Relaxed structures from a DFT study of CH3CHCHC adsorbed on Ni(111)

They can include metastable forms and reference structures, such as a clean host or a free molecule. Learned potentials proposed many of the starting structures, and made any amorphous part.

A slab (C4H5Ni64, net moment 37.6 μB), relaxed in rev-vdW-DF2 with the first 32 atoms held:
73
Lattice="9.8909 0 0 -4.9455 8.5658 0 0 0 25" pbc="T T F"
Ni 0 0 6
Ni 2.473 0 6
Ni 4.946 0 6
Ni 7.418 0 6
Ni -1.236 2.141 6
Ni 1.236 2.141 6
Ni 3.709 2.141 6
Ni 6.182 2.141 6
Ni -2.473 4.283 6
Ni 0 4.283 6
Ni 2.473 4.283 6
Ni 4.946 4.283 6
Ni -3.709 6.424 6
Ni -1.236 6.424 6
Ni 1.236 6.424 6
Ni 3.709 6.424 6
Ni 0 1.428 8.019
Ni 2.473 1.428 8.019
Ni 4.946 1.428 8.019
Ni 7.418 1.428 8.019
Ni -1.236 3.569 8.019
Ni 1.236 3.569 8.019
Ni 3.709 3.569 8.019
Ni 6.182 3.569 8.019
Ni -2.473 5.71 8.019
Ni 0 5.71 8.019
Ni 2.473 5.71 8.019
Ni 4.946 5.71 8.019
Ni -3.709 7.852 8.019
Ni -1.236 7.852 8.019
Ni 1.236 7.852 8.019
Ni 3.709 7.852 8.019
Ni 1.245 0.716 10.027
Ni 6.177 0.698 10.045
Ni 8.66 0.717 10.028
Ni 2.477 2.85 10.03
Ni 4.947 2.848 10.032
Ni 7.419 2.844 10.027
Ni -1.228 4.984 10.037
Ni 1.227 4.992 10.05
Ni 3.706 4.997 10.027
Ni 6.186 4.994 10.027
Ni -2.462 7.13 10.038
Ni 0.004 7.132 10.011
Ni 2.484 7.142 10.011
Ni 4.952 7.14 10.027
Ni 3.726 0.699 10.053
Ni 0.004 2.874 10.057
Ni 0.009 0.003 12.028
Ni 2.448 0.014 12.022
Ni 7.459 0.017 12.024
Ni -1.234 2.14 12.027
Ni 3.712 2.132 12.036
Ni 6.174 2.129 12.031
Ni 1.237 2.15 12.032
Ni 7.38 4.249 12.009
Ni 2.483 4.273 12.018
Ni 4.936 4.273 12.03
Ni 1.312 6.438 12.03
Ni 3.73 6.421 12.026
Ni 6.158 6.419 12.021
Ni -1.285 6.374 12.058
Ni -0.028 4.275 12.237
Ni 0.008 8.559 12.174
C 0.05 7.056 13.226
C -0.64 6.149 14.063
C -0.174 4.771 14.203
H 0.918 4.685 14.334
H -1.48 6.485 14.689
H -2.051 3.877 14.838
H -0.64 2.804 14.983
C -0.978 3.845 15.083
H -0.862 4.137 16.144

A slab (C4H5Ni64, net moment 38.1 μB), relaxed in rev-vdW-DF2 with the first 32 atoms held:
73
Lattice="9.8909 0 0 -4.9455 8.5658 0 0 0 25" pbc="T T F"
Ni 0 0 6
Ni 2.473 0 6
Ni 4.946 0 6
Ni 7.418 0 6
Ni -1.236 2.141 6
Ni 1.236 2.141 6
Ni 3.709 2.141 6
Ni 6.182 2.141 6
Ni -2.473 4.283 6
Ni 0 4.283 6
Ni 2.473 4.283 6
Ni 4.946 4.283 6
Ni -3.709 6.424 6
Ni -1.236 6.424 6
Ni 1.236 6.424 6
Ni 3.709 6.424 6
Ni 0 1.428 8.019
Ni 2.473 1.428 8.019
Ni 4.946 1.428 8.019
Ni 7.418 1.428 8.019
Ni -1.236 3.569 8.019
Ni 1.236 3.569 8.019
Ni 3.709 3.569 8.019
Ni 6.182 3.569 8.019
Ni -2.473 5.71 8.019
Ni 0 5.71 8.019
Ni 2.473 5.71 8.019
Ni 4.946 5.71 8.019
Ni -3.709 7.852 8.019
Ni -1.236 7.852 8.019
Ni 1.236 7.852 8.019
Ni 3.709 7.852 8.019
Ni 1.24 0.709 10.025
Ni 3.713 0.703 10.03
Ni 6.188 0.704 10.034
Ni 8.66 0.707 10.023
Ni 2.475 2.849 10.024
Ni 4.953 2.85 10.028
Ni 7.429 2.851 10.025
Ni 3.709 4.989 10.03
Ni 6.194 4.993 10.026
Ni -2.466 7.126 10.027
Ni 0.006 7.134 10.018
Ni 2.473 7.125 10.034
Ni 4.949 7.129 10.024
Ni 0.008 2.872 10.068
Ni -1.215 4.989 10.06
Ni 1.233 4.992 10.058
Ni 4.953 0.033 12.037
Ni 1.263 2.088 12.018
Ni 3.728 2.129 12.021
Ni 6.19 2.135 12.031
Ni 8.64 2.095 12.015
Ni 2.524 4.257 12.014
Ni 4.959 4.275 12.027
Ni 7.396 4.258 12.015
Ni -3.704 6.416 12.022
Ni 3.716 6.414 12.025
Ni 4.95 8.544 12.023
Ni -2.474 8.557 12.02
Ni 2.488 8.557 12.026
Ni -1.254 6.468 12.076
Ni 1.261 6.46 12.095
Ni 0.02 4.168 12.273
C -0.011 5.856 13.25
H 1.917 4.195 14.143
C -0.13 4.827 14.219
C 0.882 3.841 14.282
H 1.369 1.778 14.72
H -1.068 4.687 14.77
H -0.315 2.227 15.092
C 0.723 2.588 15.093
H 1.025 2.791 16.137

A slab (C4H5Ni64, net moment 37.7 μB), relaxed in rev-vdW-DF2 with the first 32 atoms held:
73
Lattice="9.8909 0 0 -4.9455 8.5658 0 0 0 25" pbc="T T F"
Ni 0 0 6
Ni 2.473 0 6
Ni 4.946 0 6
Ni 7.418 0 6
Ni -1.236 2.141 6
Ni 1.236 2.141 6
Ni 3.709 2.141 6
Ni 6.182 2.141 6
Ni -2.473 4.283 6
Ni 0 4.283 6
Ni 2.473 4.283 6
Ni 4.946 4.283 6
Ni -3.709 6.424 6
Ni -1.236 6.424 6
Ni 1.236 6.424 6
Ni 3.709 6.424 6
Ni 0 1.428 8.019
Ni 2.473 1.428 8.019
Ni 4.946 1.428 8.019
Ni 7.418 1.428 8.019
Ni -1.236 3.569 8.019
Ni 1.236 3.569 8.019
Ni 3.709 3.569 8.019
Ni 6.182 3.569 8.019
Ni -2.473 5.71 8.019
Ni 0 5.71 8.019
Ni 2.473 5.71 8.019
Ni 4.946 5.71 8.019
Ni -3.709 7.852 8.019
Ni -1.236 7.852 8.019
Ni 1.236 7.852 8.019
Ni 3.709 7.852 8.019
Ni 1.244 0.712 10.028
Ni 3.717 0.715 10.03
Ni 8.655 0.711 10.03
Ni 0.001 2.851 10.03
Ni 2.484 2.853 10.045
Ni 4.958 2.857 10.032
Ni -1.228 4.984 10.028
Ni 3.702 4.996 10.02
Ni 6.19 4.991 10.015
Ni -2.465 7.131 10.025
Ni 0.009 7.129 10.027
Ni 2.47 7.138 10.032
Ni 4.949 7.131 10.031
Ni 6.179 0.727 10.052
Ni 7.403 2.842 10.054
Ni 1.254 4.979 10.055
Ni 0.003 0 12.03
Ni 1.209 2.121 12.024
Ni 8.648 2.135 12.03
Ni 0.004 4.271 12.033
Ni 7.417 4.281 12.011
Ni 4.951 4.356 12.031
Ni -3.695 6.43 12.023
Ni -1.234 6.404 12.03
Ni 1.238 6.406 12.031
Ni 3.704 6.467 12.028
Ni -2.478 8.537 12.016
Ni 0.007 8.51 12.014
Ni 2.477 8.563 12.027
Ni 3.727 2.061 12.068
Ni 6.178 2.107 12.232
Ni 2.477 4.279 12.172
C 3.797 3.566 13.23
C 4.248 2.519 14.068
C 5.674 2.238 14.199
H 6.29 3.145 14.318
H 3.542 1.961 14.702
H 5.527 0.169 14.847
H 7.159 0.866 14.98
C 6.087 1.087 15.083
H 5.896 1.338 16.143

A slab (C4H5Ni64, net moment 38 μB), relaxed in rev-vdW-DF2 with the first 32 atoms held:
73
Lattice="9.8909 0 0 -4.9455 8.5658 0 0 0 25" pbc="T T F"
Ni 0 0 6
Ni 2.473 0 6
Ni 4.946 0 6
Ni 7.418 0 6
Ni -1.236 2.141 6
Ni 1.236 2.141 6
Ni 3.709 2.141 6
Ni 6.182 2.141 6
Ni -2.473 4.283 6
Ni 0 4.283 6
Ni 2.473 4.283 6
Ni 4.946 4.283 6
Ni -3.709 6.424 6
Ni -1.236 6.424 6
Ni 1.236 6.424 6
Ni 3.709 6.424 6
Ni 0 1.428 8.019
Ni 2.473 1.428 8.019
Ni 4.946 1.428 8.019
Ni 7.418 1.428 8.019
Ni -1.236 3.569 8.019
Ni 1.236 3.569 8.019
Ni 3.709 3.569 8.019
Ni 6.182 3.569 8.019
Ni -2.473 5.71 8.019
Ni 0 5.71 8.019
Ni 2.473 5.71 8.019
Ni 4.946 5.71 8.019
Ni -3.709 7.852 8.019
Ni -1.236 7.852 8.019
Ni 1.236 7.852 8.019
Ni 3.709 7.852 8.019
Ni 1.241 0.711 10.031
Ni 3.713 0.71 10.03
Ni 6.186 0.707 10.031
Ni 8.661 0.707 10.031
Ni 0.008 2.853 10.03
Ni 2.478 2.857 10.034
Ni 4.948 2.853 10.031
Ni 7.424 2.852 10.032
Ni -1.23 4.996 10.03
Ni 1.243 4.995 10.034
Ni 3.714 4.994 10.034
Ni 6.186 4.996 10.031
Ni -2.468 7.136 10.03
Ni 0.009 7.133 10.037
Ni 2.477 7.133 10.034
Ni 4.947 7.132 10.036
Ni 7.425 0.028 12.029
Ni -1.227 2.137 12.031
Ni 1.245 2.138 12.027
Ni 3.715 2.138 12.025
Ni 6.189 2.137 12.03
Ni -2.465 4.28 12.03
Ni -0.021 4.263 12.025
Ni 4.981 4.263 12.03
Ni -3.704 6.421 12.027
Ni -1.23 6.423 12.027
Ni -4.938 8.559 12.028
Ni -2.467 8.562 12.031
Ni 0.004 8.561 12.027
Ni 2.478 4.267 12.11
Ni 1.238 6.424 12.112
Ni 3.725 6.426 12.114
C 2.49 5.703 13.283
C 2.437 5.684 14.717
H 0.755 4.431 14.872
H 3.204 6.264 15.249
C 1.508 5.001 15.43
C 1.434 4.964 16.913
H 1.512 3.927 17.28
H 0.456 5.337 17.262
H 2.226 5.563 17.382

A slab (C4H5Ni64, net moment 37.7 μB), relaxed in rev-vdW-DF2 with the first 32 atoms held:
73
Lattice="9.8909 0 0 -4.9455 8.5658 0 0 0 25" pbc="T T F"
Ni 0 0 6
Ni 2.473 0 6
Ni 4.946 0 6
Ni 7.418 0 6
Ni -1.236 2.141 6
Ni 1.236 2.141 6
Ni 3.709 2.141 6
Ni 6.182 2.141 6
Ni -2.473 4.283 6
Ni 0 4.283 6
Ni 2.473 4.283 6
Ni 4.946 4.283 6
Ni -3.709 6.424 6
Ni -1.236 6.424 6
Ni 1.236 6.424 6
Ni 3.709 6.424 6
Ni 0 1.428 8.019
Ni 2.473 1.428 8.019
Ni 4.946 1.428 8.019
Ni 7.418 1.428 8.019
Ni -1.236 3.569 8.019
Ni 1.236 3.569 8.019
Ni 3.709 3.569 8.019
Ni 6.182 3.569 8.019
Ni -2.473 5.71 8.019
Ni 0 5.71 8.019
Ni 2.473 5.71 8.019
Ni 4.946 5.71 8.019
Ni -3.709 7.852 8.019
Ni -1.236 7.852 8.019
Ni 1.236 7.852 8.019
Ni 3.709 7.852 8.019
Ni 3.71 0.709 10.03
Ni 6.192 0.712 10.045
Ni 8.667 0.715 10.032
Ni 0.008 2.849 10.015
Ni 2.481 2.842 10.028
Ni 7.411 2.854 10.02
Ni -1.233 4.989 10.031
Ni 1.244 4.99 10.025
Ni 3.717 4.987 10.027
Ni 6.179 4.996 10.032
Ni -2.472 7.135 10.03
Ni 0.008 7.136 10.028
Ni 2.481 7.139 10.029
Ni 1.221 0.701 10.054
Ni 4.963 2.837 10.054
Ni 4.943 7.151 10.051
Ni 1.234 2.139 12.012
Ni 3.713 2.13 12.033
Ni -1.231 2.214 12.032
Ni -2.478 4.325 12.028
Ni 0.014 4.288 12.023
Ni 2.474 4.262 12.03
Ni 4.947 4.264 12.031
Ni -3.705 6.421 12.027
Ni -1.234 6.424 12.03
Ni 1.23 6.395 12.016
Ni 3.716 6.368 12.014
Ni -0.027 8.545 12.023
Ni -2.48 8.559 12.03
Ni 2.489 8.485 12.067
Ni 6.185 2.138 12.172
Ni 4.941 8.53 12.232
C 7.505 1.424 13.23
C 7.951 0.375 14.067
C 9.376 0.088 14.198
H 0.105 0.992 14.321
H 2.297 8.385 14.7
H 4.268 6.584 14.841
H -3.985 7.269 14.977
C 4.836 7.497 15.08
H 4.646 7.747 16.141
